Relaxed structures: I41md NbP(001) on P4/nmm BaHCl(001)

9 cells of NbP(001) on 5 of BaHCl(001), with [100] along [120]; the film is strained by −2.3% and −2.3% in the plane and +2.2% along its normal. The learned potential PET-MAD placed the film on the substrate, for up to three pairs of terminations. DFT then relaxed up to 6 Å on each side of the interface, with the rest of the substrate held and the rest of the film rigid, and the same atoms of each slab alone.

The interface (30 Ba, 30 Cl, 30 H, 45 Nb and 45 P atoms), relaxed in r2SCAN+rVV10:
180
Lattice="4.369 8.7381 0 -8.7381 4.369 0 0 0 48" pbc="T T F"
Cl -6.553 4.371 6.921
Cl -2.184 4.371 6.921
Cl 2.185 4.371 6.921
Cl -2.184 8.74 6.921
Cl 2.185 8.74 6.921
Ba -4.367 2.184 7.959
Ba 0.002 2.184 7.959
Ba -4.367 6.553 7.959
Ba 0.003 6.553 7.959
Ba -4.367 10.922 7.959
H -2.189 2.182 9.453
H -4.37 4.366 9.453
H -0.001 4.366 9.453
H -6.558 6.551 9.453
H -2.189 6.552 9.453
H 2.18 6.552 9.453
H -4.37 8.735 9.453
H -0.001 8.735 9.453
H 4.368 8.735 9.453
H -2.189 10.921 9.453
Ba -6.557 4.371 10.941
Ba -2.188 4.371 10.941
Ba 2.181 4.371 10.941
Ba -2.188 8.74 10.941
Ba 2.181 8.74 10.941
Cl -4.369 2.184 11.933
Cl 0 2.185 11.933
Cl -4.369 6.554 11.933
Cl 0 6.554 11.933
Cl -4.369 10.923 11.933
Cl -6.554 4.369 14.135
Cl -2.184 4.369 14.135
Cl 2.184 4.369 14.135
Cl -2.185 8.738 14.135
Cl 2.184 8.738 14.135
Ba -4.369 2.184 15.131
Ba 0 2.185 15.131
Ba -4.369 6.554 15.131
Ba 0 6.554 15.131
Ba -4.369 10.923 15.131
H 0 0 16.628
H -2.184 2.184 16.628
H -4.369 4.369 16.628
H 0 4.369 16.628
H -6.554 6.554 16.628
H -2.184 6.554 16.628
H 2.184 6.554 16.628
H -4.369 8.738 16.628
H 0 8.738 16.628
H -2.185 10.923 16.628
Ba -6.554 4.369 18.125
Ba -2.184 4.369 18.125
Ba 2.184 4.369 18.125
Ba -2.185 8.738 18.125
Ba 2.184 8.738 18.125
Cl -4.369 2.184 19.121
Cl 0 2.185 19.121
Cl -4.369 6.554 19.121
Cl 0 6.554 19.121
Cl -4.369 10.923 19.121
Cl -6.554 4.369 21.323
Cl -2.184 4.369 21.323
Cl 2.184 4.369 21.323
Cl -2.185 8.738 21.323
Cl 2.184 8.738 21.323
Ba -4.377 2.189 22.291
Ba 0.007 2.18 22.291
Ba -4.381 6.547 22.3
Ba 0 6.554 22.321
Ba -4.358 10.929 22.3
H 0 4.335 23.75
H 2.217 6.541 23.742
H -2.218 6.568 23.742
H -2.186 2.186 23.78
H -4.444 4.346 23.843
H -8.665 4.393 23.844
H -4.369 8.738 23.783
H -0.002 8.773 23.751
H -6.552 6.493 23.86
H -2.188 10.982 23.861
Ba 2.17 4.341 25.237
Ba -2.229 4.395 25.214
Ba 2.225 8.716 25.215
Ba -2.171 8.766 25.241
Ba -6.555 4.369 25.394
Cl 0.001 6.553 25.993
Cl -4.091 6.577 26.411
Cl -4.659 10.9 26.414
Cl -0.075 2.606 26.505
Cl 0.071 10.509 26.505
Nb -0.006 6.561 28.534
Nb -4.336 5.123 28.646
Nb -4.406 12.361 28.645
Nb -1.443 3.625 28.727
Nb -7.344 6.543 28.679
Nb -2.979 7.981 28.701
Nb -5.763 9.504 28.698
Nb 1.438 9.492 28.726
Nb -1.4 10.944 28.679
P -6.556 4.374 29.54
P 0.768 4.427 29.545
P -0.773 8.692 29.548
P -0.756 1.416 29.6
P -3.619 2.961 29.6
P -2.147 5.828 29.571
P -5.159 7.286 29.57
P 2.14 7.287 29.569
P -3.584 10.199 29.571
Nb -2.187 2.189 31.513
Nb -5.106 3.647 31.498
Nb -8.007 5.1 31.498
Nb -0.728 5.096 31.488
Nb -3.646 6.559 31.481
Nb -6.562 8.016 31.497
Nb 0.723 8.021 31.488
Nb -2.183 9.469 31.498
Nb -5.099 10.927 31.48
P -0.001 2.917 32.492
P -2.918 4.38 32.49
P -5.824 5.831 32.489
P 1.454 5.836 32.486
P -1.46 7.28 32.486
P -4.372 8.743 32.485
P 2.912 8.737 32.49
P -0.004 10.2 32.492
P -2.921 11.655 32.489
Nb -0.731 1.461 34.41
Nb -3.644 2.917 34.41
Nb -6.556 4.374 34.41
Nb 0.725 4.374 34.41
Nb -2.188 5.83 34.41
Nb -5.1 7.286 34.41
Nb 2.182 7.286 34.41
Nb -0.731 8.743 34.41
Nb -3.644 10.199 34.41
P -1.459 3.647 35.397
P -4.372 5.103 35.397
P -7.285 6.56 35.397
P -0.003 6.56 35.397
P -2.915 8.016 35.397
P -5.828 9.472 35.397
P 1.454 9.472 35.397
P -1.459 10.929 35.397
P -4.372 12.385 35.397
Nb -0.004 2.913 37.303
Nb -2.917 4.37 37.303
Nb -5.83 5.826 37.303
Nb 1.452 5.826 37.303
Nb -1.461 7.282 37.303
Nb -4.373 8.739 37.303
Nb 2.909 8.739 37.303
Nb -0.004 10.195 37.303
Nb -2.917 11.651 37.303
P -2.19 2.185 38.308
P -5.102 3.641 38.308
P -8.015 5.097 38.308
P -0.733 5.097 38.308
P -3.646 6.554 38.308
P -6.559 8.01 38.308
P 0.723 8.01 38.308
P -2.19 9.466 38.308
P -5.102 10.923 38.308
Nb -1.462 3.643 40.253
Nb -4.375 5.1 40.253
Nb -7.287 6.556 40.253
Nb -0.005 6.556 40.253
Nb -2.918 8.012 40.253
Nb -5.831 9.469 40.253
Nb 1.451 9.469 40.253
Nb -1.462 10.925 40.253
Nb -4.375 12.381 40.253
P -0.736 1.46 41.2
P -3.649 2.916 41.2
P -6.561 4.373 41.2
P 0.72 4.373 41.2
P -2.192 5.829 41.2
P -5.105 7.285 41.2
P 2.177 7.286 41.2
P -0.736 8.742 41.2
P -3.649 10.198 41.2

The strained slab of I41md NbP(001) alone (45 Nb and 45 P atoms), relaxed in r2SCAN+rVV10:
90
Lattice="4.369 8.7381 0 -8.7381 4.369 0 0 0 25.6" pbc="T T F"
Nb -1.462 3.644 6.508
Nb -4.375 5.101 6.508
Nb -7.288 6.558 6.508
Nb -0.006 6.558 6.508
Nb -2.919 8.014 6.508
Nb -5.831 9.47 6.508
Nb 1.45 9.47 6.508
Nb -1.462 10.927 6.508
Nb -4.375 12.383 6.508
P -0.734 1.46 7.389
P -3.647 2.917 7.389
P -6.56 4.373 7.389
P 0.722 4.373 7.389
P -2.191 5.829 7.388
P -5.103 7.286 7.388
P 2.178 7.286 7.388
P -0.734 8.742 7.389
P -3.647 10.199 7.389
Nb -2.191 2.188 9.311
Nb -5.104 3.645 9.311
Nb -8.016 5.101 9.311
Nb -0.734 5.101 9.311
Nb -3.647 6.558 9.311
Nb -6.56 8.014 9.311
Nb 0.722 8.014 9.311
Nb -2.191 9.47 9.311
Nb -5.104 10.927 9.311
P -0.006 2.917 10.312
P -2.919 4.373 10.312
P -5.832 5.83 10.312
P 1.45 5.83 10.312
P -1.463 7.286 10.312
P -4.375 8.742 10.312
P 2.906 8.742 10.312
P -0.006 10.199 10.312
P -2.919 11.655 10.312
Nb -0.735 1.461 12.23
Nb -3.647 2.917 12.23
Nb -6.56 4.373 12.23
Nb 0.722 4.373 12.23
Nb -2.191 5.83 12.23
Nb -5.104 7.286 12.23
Nb 2.178 7.286 12.23
Nb -0.735 8.742 12.23
Nb -3.647 10.199 12.23
P -1.463 3.647 13.217
P -4.375 5.103 13.217
P -7.288 6.559 13.217
P -0.006 6.559 13.217
P -2.919 8.016 13.217
P -5.832 9.472 13.217
P 1.45 9.472 13.217
P -1.463 10.928 13.217
P -4.375 12.385 13.217
Nb -0.008 2.913 15.123
Nb -2.92 4.369 15.123
Nb -5.833 5.825 15.123
Nb 1.449 5.825 15.123
Nb -1.464 7.282 15.123
Nb -4.377 8.738 15.123
Nb 2.905 8.738 15.123
Nb -0.008 10.194 15.123
Nb -2.92 11.651 15.123
P -2.193 2.184 16.127
P -5.106 3.641 16.127
P -8.019 5.097 16.127
P -0.737 5.097 16.127
P -3.65 6.553 16.127
P -6.562 8.01 16.127
P 0.719 8.01 16.127
P -2.193 9.466 16.127
P -5.106 10.922 16.127
Nb -1.465 3.643 18.073
Nb -4.378 5.099 18.073
Nb -7.291 6.556 18.073
Nb -0.009 6.556 18.073
Nb -2.922 8.012 18.073
Nb -5.834 9.468 18.073
Nb 1.447 9.468 18.073
Nb -1.465 10.925 18.073
Nb -4.378 12.381 18.073
P -0.74 1.46 19.02
P -3.652 2.916 19.02
P -6.565 4.372 19.02
P 0.717 4.372 19.02
P -2.196 5.829 19.02
P -5.109 7.285 19.02
P 2.173 7.285 19.02
P -0.739 8.741 19.02
P -3.652 10.198 19.02
